Relaxed crystal structures

LaRuH5 (Immm), relaxed in r2SCAN:
{"group": "Immm", "cell": {"a": 3.717, "b": 5.195, "c": 6.993}, "sites": [["La", "2a", 0, 0, 0], ["Ru", "2c", 0.5, 0.5, 0], ["H", "2d", 0.5, 0, 0.5], ["H", "8l", 0, 0.2403, 0.3367]]}

LaAlH6 (R-3), relaxed in r2SCAN:
{"group": "R-3", "cell": {"a": 6.508, "c": 6.292}, "sites": [["La", "3b", 0, 0, 0.5], ["Al", "3a", 0, 0, 0], ["H", "18f", 0.1886, 0.7559, 0.4928]]}

LaH3 (P63cm), relaxed in r2SCAN:
{"group": "P6_3cm", "cell": {"a": 6.892, "c": 7.129}, "sites": [["La", "6c", 0.6689, 0, 0.25], ["H", "2a", 0, 0, 0.3146], ["H", "4b", "1/3", "2/3", 0.1938], ["H", "6c", 0.3074, 0, 0.0937], ["H", "6c", 0.647, 0, 0.907]]}

La2AsH3 (P-3m1), relaxed in r2SCAN:
{"group": "P-3m1", "cell": {"a": 4.155, "c": 6.812}, "sites": [["La", "2d", "1/3", "2/3", 0.2238], ["As", "1b", 0, 0, 0.5], ["H", "1a", 0, 0, 0], ["H", "2d", "1/3", "2/3", 0.8631]]}

La2SiH2 (P-3m1), relaxed in r2SCAN:
{"group": "P-3m1", "cell": {"a": 4.303, "c": 6.928}, "sites": [["La", "2d", "1/3", "2/3", 0.2479], ["Si", "1b", 0, 0, 0.5], ["H", "2d", "1/3", "2/3", 0.8858]]}

La2SbH3 (P-3m1), relaxed in r2SCAN:
{"group": "P-3m1", "cell": {"a": 4.245, "c": 7.153}, "sites": [["La", "2d", "1/3", "2/3", 0.2095], ["Sb", "1b", 0, 0, 0.5], ["H", "1a", 0, 0, 0], ["H", "2d", "1/3", "2/3", 0.8672]]}

CaLaReH6 (F-43m), relaxed in r2SCANh:
{"group": "F-43m", "cell": {"a": 7.408}, "sites": [["Re", "4a", 0, 0, 0], ["La", "4c", 0.25, 0.25, 0.25], ["Ca", "4d", 0.75, 0.75, 0.75], ["H", "24f", 0.2394, 0, 0]]}

LaGaH6 (R-3), relaxed in r2SCANh:
{"group": "R-3", "cell": {"a": 6.526, "c": 6.268}, "sites": [["La", "3b", 0, 0, 0.5], ["Ga", "3a", 0, 0, 0], ["H", "18f", 0.1851, 0.7532, 0.4922]]}

LaInH6 (R-3), relaxed in r2SCANh:
{"group": "R-3", "cell": {"a": 6.671, "c": 6.596}, "sites": [["La", "3b", 0, 0, 0.5], ["In", "3a", 0, 0, 0], ["H", "18f", 0.1666, 0.7441, 0.475]]}

La2InAlH12 (R-3), relaxed in r2SCAN:
{"group": "R-3", "cell": {"a": 6.609, "c": 12.9}, "sites": [["La", "6c", 0, 0, 0.2474], ["Al", "3a", 0, 0, 0], ["In", "3b", 0, 0, 0.5], ["H", "18f", 0.8513, 0.082, 0.0863], ["H", "18f", 0.8391, 0.0869, 0.5966]]}

LaScH6 (R-3), relaxed in r2SCANh:
{"group": "R-3", "cell": {"a": 6.284, "c": 6.893}, "sites": [["La", "3b", 0, 0, 0.5], ["Sc", "3a", 0, 0, 0], ["H", "18f", 0.1282, 0.6983, 0.4552]]}

La3InAl2H18 (P-3), relaxed in r2SCANh:
{"group": "P-3", "cell": {"a": 6.558, "c": 6.4}, "sites": [["In", "1a", 0, 0, 0], ["La", "1b", 0, 0, 0.5], ["Al", "2d", "1/3", "2/3", 0.6765], ["La", "2d", "1/3", "2/3", 0.1782], ["H", "6g", 0.8427, 0.0909, 0.8053], ["H", "6g", 0.1865, 0.7522, 0.5034], ["H", "6g", 0.4823, 0.5838, 0.8485]]}

La3Ga2AlH18 (P-3), relaxed in r2SCAN:
{"group": "P-3", "cell": {"a": 6.527, "c": 6.288}, "sites": [["Al", "1a", 0, 0, 0], ["La", "1b", 0, 0, 0.5], ["Ga", "2d", "1/3", "2/3", 0.666], ["La", "2d", "1/3", "2/3", 0.1653], ["H", "6g", 0.8548, 0.0886, 0.8262], ["H", "6g", 0.1867, 0.7549, 0.4926], ["H", "6g", 0.4789, 0.5777, 0.8407]]}

La3ScAl2H18 (P-3), relaxed in r2SCAN:
{"group": "P-3", "cell": {"a": 6.494, "c": 6.483}, "sites": [["Sc", "1a", 0, 0, 0], ["La", "1b", 0, 0, 0.5], ["Al", "2d", "1/3", "2/3", 0.6845], ["La", "2d", "1/3", "2/3", 0.1881], ["H", "6g", 0.8328, 0.0817, 0.7965], ["H", "6g", 0.1707, 0.7346, 0.5122], ["H", "6g", 0.5052, 0.6104, 0.8576]]}

La3InAl2H18 (P-3), relaxed in r2SCAN:
{"group": "P-3", "cell": {"a": 6.573, "c": 6.412}, "sites": [["In", "1a", 0, 0, 0], ["La", "1b", 0, 0, 0.5], ["Al", "2d", "1/3", "2/3", 0.6768], ["La", "2d", "1/3", "2/3", 0.1784], ["H", "6g", 0.8433, 0.0917, 0.8054], ["H", "6g", 0.1872, 0.753, 0.504], ["H", "6g", 0.4817, 0.5831, 0.8485]]}
